Relaxed surfaces of FeNiSi4 (P4/mmm)

Miller indices refer to the conventional cell with roughly a = 3.8 Å, c = 5.3 Å. A slab's termination, or an adsorbate's site, needn't be the most stable one. Unless it was free, the lattice is the bulk crystal's, which may come from another functional.

A (101) slab (5 Fe, 5 Ni and 20 Si atoms), relaxed in r2SCAN:
30
Lattice="3.774 0 0 0 6.5624 0 0 0 28.071" pbc="T T F"
Si 0 0.007 7.197
Si 1.887 3.374 7.213
Ni 1.887 1.148 7.867
Fe 0 4.417 7.85
Si 1.887 5.508 8.626
Si 0 2.26 8.659
Si 0 4.378 10.139
Si 1.887 1.16 10.194
Fe 0 2.224 10.954
Ni 1.887 5.507 10.956
Si 0 0.071 11.743
Si 1.887 3.301 11.701
Si 0 2.211 13.259
Si 1.887 5.541 13.286
Fe 0 0.051 14.036
Ni 1.887 3.332 14.036
Si 1.887 1.124 14.785
Si 0 4.454 14.812
Si 0 0.032 16.328
Si 1.887 3.364 16.37
Ni 1.887 1.158 17.115
Fe 0 4.44 17.117
Si 0 2.287 17.932
Si 1.887 5.505 17.877
Si 1.887 1.157 19.445
Si 0 4.405 19.412
Fe 0 2.248 20.221
Ni 1.887 5.516 20.204
Si 0 0.095 20.874
Si 1.887 3.29 20.858

A (100) slab (8 Fe, 8 Ni and 32 Si atoms), relaxed in r2SCAN:
48
Lattice="3.774 0 0 0 10.7373 0 0 0 29.2361" pbc="T T F"
Ni 1.887 2.684 7.128
Si 0 1.344 7.215
Si 0 4.025 7.215
Si 1.887 1.255 8.926
Si 1.887 4.114 8.926
Fe 0 5.453 8.94
Fe 0 10.653 8.94
Si 1.887 6.712 8.966
Si 1.887 9.393 8.966
Si 0 1.273 10.802
Ni 1.887 2.684 10.778
Si 0 4.096 10.802
Si 0 6.688 10.861
Ni 1.887 8.053 10.917
Si 0 9.418 10.861
Fe 0 0.018 12.727
Si 1.887 1.335 12.693
Si 1.887 4.033 12.693
Fe 0 5.351 12.727
Si 1.887 6.649 12.762
Si 1.887 9.457 12.762
Si 0 1.31 14.616
Ni 1.887 2.684 14.612
Si 0 4.058 14.616
Si 0 6.679 14.62
Ni 1.887 8.053 14.624
Si 0 9.427 14.62
Si 1.887 1.281 16.475
Si 1.887 4.088 16.475
Fe 0 5.386 16.509
Si 1.887 6.704 16.543
Si 1.887 9.402 16.543
Fe 0 10.72 16.509
Ni 1.887 2.684 18.319
Si 0 1.32 18.375
Si 0 4.049 18.375
Si 0 6.642 18.434
Si 0 9.464 18.434
Ni 1.887 8.053 18.458
Fe 0 0.084 20.296
Si 1.887 1.344 20.27
Si 1.887 4.025 20.27
Fe 0 5.284 20.296
Si 1.887 6.623 20.31
Si 1.887 9.483 20.31
Si 0 6.712 22.021
Si 0 9.394 22.021
Ni 1.887 8.053 22.108

A (201) slab (6 Fe, 6 Ni and 24 Si atoms), relaxed in r2SCAN with the first 14 atoms held:
36
Lattice="3.774 0 0 0 11.3812 0 0 0 24.8215" pbc="T T F"
Si 1.887 2.578 10.63
Si 0 8.268 10.63
Fe 0 3.813 11.065
Si 1.887 5.049 11.499
Si 0 10.74 11.499
Ni 1.887 0.655 11.955
Si 0 1.952 12.411
Si 1.887 7.643 12.411
Fe 0 8.878 12.845
Si 0 4.423 13.279
Si 1.887 10.114 13.279
Ni 1.887 5.72 13.735
Si 1.887 1.326 14.191
Si 0 7.017 14.191
Si 1.887 3.878 7.226
Fe 0 5.145 7.478
Si 1.887 6.342 8
Si 0 0.646 8.108
Ni 1.887 1.943 8.425
Si 0 3.259 8.822
Si 1.887 8.931 8.862
Fe 0 10.107 9.267
Si 1.887 0.002 9.719
Si 0 5.685 9.702
Ni 1.887 6.965 10.203
Fe 0 2.555 14.628
Si 1.887 3.783 15.047
Si 0 9.476 15.049
Ni 1.887 10.8 15.542
Si 0 0.656 15.906
Si 1.887 6.339 16.001
Fe 0 7.619 16.402
Si 1.887 8.789 16.722
Si 0 3.181 16.788
Ni 1.887 4.384 17.268
Si 0 5.752 17.606

A (112) slab (6 Fe, 6 Ni and 24 Si atoms), relaxed in r2SCAN:
36
Lattice="5.3373 0 0 0 7.5703 0 0 0 23.6485" pbc="T T F"
Fe 2.669 5.726 7.043
Ni 2.669 1.868 7.102
Si 1.26 7.563 7.122
Si 4.078 7.563 7.122
Si 1.398 3.837 7.209
Si 3.94 3.837 7.209
Si 1.349 5.697 8.933
Si 3.988 5.697 8.933
Si 1.331 1.927 8.986
Si 4.006 1.927 8.986
Fe 0 3.818 8.958
Ni 0 0.012 9.08
Si 1.354 0.058 10.937
Si 3.984 0.058 10.937
Fe 2.669 1.939 10.854
Si 1.324 3.802 10.865
Si 4.014 3.802 10.865
Ni 2.669 5.705 10.856
Si 1.315 1.912 12.711
Si 4.022 1.912 12.711
Fe 0 0.031 12.795
Ni 0 3.836 12.792
Si 1.345 5.738 12.784
Si 3.992 5.738 12.784
Ni 2.669 1.959 14.568
Si 1.338 0.043 14.662
Si 4 0.043 14.662
Si 1.319 3.844 14.716
Si 4.018 3.844 14.716
Fe 2.669 5.722 14.691
Si 1.271 5.703 16.439
Si 4.066 5.703 16.439
Ni 0 0.102 16.546
Si 1.409 1.978 16.526
Si 3.928 1.978 16.526
Fe 0 3.814 16.605
